Relaxed structures from a DFT study of CH3CHO adsorbed on Ru(0001)

They can include metastable forms and reference structures, such as a clean host or a free molecule. Learned potentials proposed many of the starting structures, and made any amorphous part.

A slab (C2H4ORu64), relaxed in rev-vdW-DF2 with the first 32 atoms held:
71
Lattice="10.8425 0 0 -5.4212 9.3898 0 0 0 22.5" pbc="T T F"
Ru 0 1.565 6
Ru 2.711 1.565 6
Ru 5.421 1.565 6
Ru 8.132 1.565 6
Ru -1.355 3.912 6
Ru 1.355 3.912 6
Ru 4.066 3.912 6
Ru 6.777 3.912 6
Ru -2.711 6.26 6
Ru 0 6.26 6
Ru 2.711 6.26 6
Ru 5.421 6.26 6
Ru -4.066 8.607 6
Ru -1.355 8.607 6
Ru 1.355 8.607 6
Ru 4.066 8.607 6
Ru 1.355 0.783 8.138
Ru 4.066 0.783 8.138
Ru 6.777 0.783 8.138
Ru 9.487 0.783 8.138
Ru 0 3.13 8.138
Ru 2.711 3.13 8.138
Ru 5.421 3.13 8.138
Ru 8.132 3.13 8.138
Ru -1.355 5.477 8.138
Ru 1.355 5.477 8.138
Ru 4.066 5.477 8.138
Ru 6.777 5.477 8.138
Ru -2.711 7.825 8.138
Ru 0 7.825 8.138
Ru 2.711 7.825 8.138
Ru 5.421 7.825 8.138
Ru 0 1.564 10.274
Ru 2.713 1.561 10.254
Ru 5.426 1.562 10.264
Ru 8.139 1.563 10.268
Ru -1.35 3.899 10.275
Ru 1.368 3.905 10.253
Ru 4.072 3.912 10.254
Ru 6.786 3.911 10.27
Ru -2.71 6.259 10.274
Ru 0.013 6.263 10.274
Ru 2.712 6.261 10.274
Ru 5.431 6.26 10.274
Ru -4.061 8.599 10.271
Ru -1.349 8.601 10.269
Ru 1.361 8.603 10.268
Ru 4.068 8.606 10.274
Ru 1.355 0.748 12.322
Ru 4.075 0.781 12.326
Ru 6.773 0.785 12.335
Ru 9.491 0.789 12.333
Ru 5.432 3.12 12.324
Ru 8.116 3.125 12.334
Ru -1.394 5.499 12.316
Ru 4.094 5.495 12.329
Ru 6.772 5.474 12.333
Ru -2.713 7.834 12.332
Ru -0.003 7.842 12.333
Ru 2.706 7.825 12.332
Ru 5.417 7.831 12.336
Ru 2.745 3.114 12.378
Ru 0.002 3.16 12.377
Ru 1.326 5.469 12.371
O 0.838 4.216 14.038
C 2.034 3.531 14.361
H 1.779 2.56 14.823
H 3.287 5.281 14.76
C 2.952 4.342 15.248
H 3.843 3.754 15.508
H 2.427 4.629 16.177

A slab (C2H4ORu64), relaxed in rev-vdW-DF2 with the first 32 atoms held:
71
Lattice="10.8425 0 0 -5.4212 9.3898 0 0 0 22.5" pbc="T T F"
Ru 0 1.565 6
Ru 2.711 1.565 6
Ru 5.421 1.565 6
Ru 8.132 1.565 6
Ru -1.355 3.912 6
Ru 1.355 3.912 6
Ru 4.066 3.912 6
Ru 6.777 3.912 6
Ru -2.711 6.26 6
Ru 0 6.26 6
Ru 2.711 6.26 6
Ru 5.421 6.26 6
Ru -4.066 8.607 6
Ru -1.355 8.607 6
Ru 1.355 8.607 6
Ru 4.066 8.607 6
Ru 1.355 0.783 8.138
Ru 4.066 0.783 8.138
Ru 6.777 0.783 8.138
Ru 9.487 0.783 8.138
Ru 0 3.13 8.138
Ru 2.711 3.13 8.138
Ru 5.421 3.13 8.138
Ru 8.132 3.13 8.138
Ru -1.355 5.477 8.138
Ru 1.355 5.477 8.138
Ru 4.066 5.477 8.138
Ru 6.777 5.477 8.138
Ru -2.711 7.825 8.138
Ru 0 7.825 8.138
Ru 2.711 7.825 8.138
Ru 5.421 7.825 8.138
Ru -2.703 6.253 10.249
Ru 0.006 1.562 10.264
Ru 2.717 1.56 10.271
Ru 5.43 1.558 10.272
Ru 8.141 1.56 10.271
Ru -1.352 3.911 10.266
Ru 1.363 3.906 10.264
Ru 4.068 3.904 10.267
Ru 6.783 3.921 10.285
Ru 0.01 6.253 10.274
Ru 2.709 6.254 10.264
Ru 5.435 6.257 10.257
Ru -4.065 8.604 10.272
Ru -1.346 8.601 10.277
Ru 1.365 8.602 10.272
Ru 4.076 8.606 10.268
Ru 1.358 0.801 12.327
Ru 4.069 0.777 12.327
Ru 6.788 0.774 12.33
Ru 9.492 0.78 12.329
Ru -0.001 3.13 12.333
Ru 2.697 3.106 12.328
Ru 5.421 3.084 12.322
Ru 8.146 3.122 12.328
Ru -1.348 5.47 12.324
Ru 1.339 5.471 12.329
Ru -2.672 7.848 12.315
Ru 0.021 7.817 12.332
Ru 2.69 7.837 12.325
Ru 4.056 5.451 12.373
Ru 6.738 5.454 12.422
Ru 5.439 7.836 12.367
O 6.048 6.809 14.128
C 5.411 5.609 14.161
H 4.201 5.74 14.168
H 5.268 3.754 15.255
C 5.738 4.742 15.359
H 6.825 4.615 15.453
H 5.359 5.223 16.277

A slab (C2H4ORu64), relaxed in rev-vdW-DF2 with the first 32 atoms held:
71
Lattice="10.8425 0 0 -5.4212 9.3898 0 0 0 22.5" pbc="T T F"
Ru 0 1.565 6
Ru 2.711 1.565 6
Ru 5.421 1.565 6
Ru 8.132 1.565 6
Ru -1.355 3.912 6
Ru 1.355 3.912 6
Ru 4.066 3.912 6
Ru 6.777 3.912 6
Ru -2.711 6.26 6
Ru 0 6.26 6
Ru 2.711 6.26 6
Ru 5.421 6.26 6
Ru -4.066 8.607 6
Ru -1.355 8.607 6
Ru 1.355 8.607 6
Ru 4.066 8.607 6
Ru 1.355 0.783 8.138
Ru 4.066 0.783 8.138
Ru 6.777 0.783 8.138
Ru 9.487 0.783 8.138
Ru 0 3.13 8.138
Ru 2.711 3.13 8.138
Ru 5.421 3.13 8.138
Ru 8.132 3.13 8.138
Ru -1.355 5.477 8.138
Ru 1.355 5.477 8.138
Ru 4.066 5.477 8.138
Ru 6.777 5.477 8.138
Ru -2.711 7.825 8.138
Ru 0 7.825 8.138
Ru 2.711 7.825 8.138
Ru 5.421 7.825 8.138
Ru 2.718 6.253 10.249
Ru 0.008 1.558 10.271
Ru 2.72 1.56 10.271
Ru 5.427 1.562 10.264
Ru 8.138 1.56 10.271
Ru -1.353 3.904 10.267
Ru 1.362 3.921 10.285
Ru 4.069 3.911 10.266
Ru 6.784 3.906 10.264
Ru -2.712 6.254 10.264
Ru 0.014 6.257 10.257
Ru 5.431 6.252 10.274
Ru -4.056 8.602 10.272
Ru -1.345 8.606 10.268
Ru 1.356 8.604 10.272
Ru 4.075 8.601 10.277
Ru 1.367 0.774 12.33
Ru 4.071 0.78 12.329
Ru 6.779 0.801 12.327
Ru 9.49 0.778 12.327
Ru 0 3.084 12.322
Ru 2.725 3.122 12.328
Ru 5.42 3.13 12.333
Ru 8.119 3.106 12.328
Ru 4.073 5.47 12.324
Ru 6.761 5.472 12.329
Ru -2.731 7.837 12.325
Ru 2.749 7.848 12.315
Ru 5.442 7.817 12.332
Ru -1.365 5.451 12.374
Ru 1.318 5.454 12.421
Ru 0.017 7.836 12.367
O 0.621 6.806 14.13
C -0.015 5.607 14.158
H -1.229 5.741 14.164
H -0.157 3.747 15.245
C 0.307 4.737 15.355
H 1.394 4.615 15.456
H -0.081 5.212 16.273

A slab (C2H4ORu64), relaxed in rev-vdW-DF2 with the first 32 atoms held:
71
Lattice="10.8425 0 0 -5.4212 9.3898 0 0 0 22.5" pbc="T T F"
Ru 0 1.565 6
Ru 2.711 1.565 6
Ru 5.421 1.565 6
Ru 8.132 1.565 6
Ru -1.355 3.912 6
Ru 1.355 3.912 6
Ru 4.066 3.912 6
Ru 6.777 3.912 6
Ru -2.711 6.26 6
Ru 0 6.26 6
Ru 2.711 6.26 6
Ru 5.421 6.26 6
Ru -4.066 8.607 6
Ru -1.355 8.607 6
Ru 1.355 8.607 6
Ru 4.066 8.607 6
Ru 1.355 0.783 8.138
Ru 4.066 0.783 8.138
Ru 6.777 0.783 8.138
Ru 9.487 0.783 8.138
Ru 0 3.13 8.138
Ru 2.711 3.13 8.138
Ru 5.421 3.13 8.138
Ru 8.132 3.13 8.138
Ru -1.355 5.477 8.138
Ru 1.355 5.477 8.138
Ru 4.066 5.477 8.138
Ru 6.777 5.477 8.138
Ru -2.711 7.825 8.138
Ru 0 7.825 8.138
Ru 2.711 7.825 8.138
Ru 5.421 7.825 8.138
Ru 6.781 3.891 10.239
Ru 0.005 1.558 10.272
Ru 2.72 1.559 10.27
Ru 5.421 1.557 10.269
Ru 8.146 1.554 10.274
Ru -1.353 3.909 10.269
Ru 1.361 3.911 10.267
Ru 4.078 3.909 10.267
Ru -2.706 6.257 10.26
Ru 0.004 6.256 10.277
Ru 2.718 6.255 10.274
Ru 5.427 6.256 10.264
Ru -4.059 8.603 10.261
Ru -1.344 8.606 10.272
Ru 1.362 8.598 10.274
Ru 4.066 8.606 10.273
Ru 1.363 0.832 12.325
Ru 4.076 0.793 12.333
Ru 6.778 0.781 12.331
Ru 9.484 0.792 12.334
Ru 0.002 3.137 12.331
Ru 2.715 3.141 12.331
Ru 5.419 3.116 12.326
Ru 8.138 3.11 12.324
Ru -1.335 5.466 12.336
Ru 1.36 5.473 12.339
Ru 4.042 5.462 12.328
Ru 0.015 7.828 12.328
Ru 2.705 7.821 12.331
Ru 6.778 5.459 12.351
Ru -2.751 7.84 12.367
Ru 5.472 7.834 12.375
O -4.056 7.554 14.063
C 6.807 6.172 14.368
H -1.883 5.956 14.693
H 5.85 5.893 14.846
C -2.849 5.775 15.214
H 7.939 4.709 15.473
H -2.822 6.37 16.145

A slab (C2H4ORu64), relaxed in rev-vdW-DF2 with the first 32 atoms held:
71
Lattice="10.8425 0 0 -5.4212 9.3898 0 0 0 22.5" pbc="T T F"
Ru 0 1.565 6
Ru 2.711 1.565 6
Ru 5.421 1.565 6
Ru 8.132 1.565 6
Ru -1.355 3.912 6
Ru 1.355 3.912 6
Ru 4.066 3.912 6
Ru 6.777 3.912 6
Ru -2.711 6.26 6
Ru 0 6.26 6
Ru 2.711 6.26 6
Ru 5.421 6.26 6
Ru -4.066 8.607 6
Ru -1.355 8.607 6
Ru 1.355 8.607 6
Ru 4.066 8.607 6
Ru 1.355 0.783 8.138
Ru 4.066 0.783 8.138
Ru 6.777 0.783 8.138
Ru 9.487 0.783 8.138
Ru 0 3.13 8.138
Ru 2.711 3.13 8.138
Ru 5.421 3.13 8.138
Ru 8.132 3.13 8.138
Ru -1.355 5.477 8.138
Ru 1.355 5.477 8.138
Ru 4.066 5.477 8.138
Ru 6.777 5.477 8.138
Ru -2.711 7.825 8.138
Ru 0 7.825 8.138
Ru 2.711 7.825 8.138
Ru 5.421 7.825 8.138
Ru 4.067 3.907 10.248
Ru 0.005 1.561 10.265
Ru 2.714 1.562 10.275
Ru 5.426 1.559 10.278
Ru 8.139 1.56 10.27
Ru -1.347 3.91 10.265
Ru 1.368 3.911 10.265
Ru 6.784 3.914 10.272
Ru 2.728 6.249 10.284
Ru 5.426 6.249 10.256
Ru -2.703 6.255 10.272
Ru 0.006 6.254 10.271
Ru -4.056 8.609 10.264
Ru -1.353 8.602 10.27
Ru 1.36 8.604 10.273
Ru 4.07 8.61 10.267
Ru 1.362 0.798 12.328
Ru 4.059 0.768 12.333
Ru 6.777 0.783 12.329
Ru 9.481 0.806 12.328
Ru 0.004 3.131 12.333
Ru 2.705 3.13 12.328
Ru 5.421 3.087 12.313
Ru 8.151 3.117 12.325
Ru -1.354 5.473 12.328
Ru 1.348 5.468 12.329
Ru -2.682 7.839 12.327
Ru -0.007 7.82 12.33
Ru 2.681 7.844 12.322
Ru 4.078 5.52 12.424
Ru 6.785 5.459 12.367
Ru 5.414 7.847 12.374
O 5.586 5.441 14.129
C 4.866 6.593 14.165
H 5.586 7.571 14.171
H 3.329 7.643 15.258
C 3.952 6.744 15.364
H 3.301 5.864 15.46
H 4.558 6.837 16.282
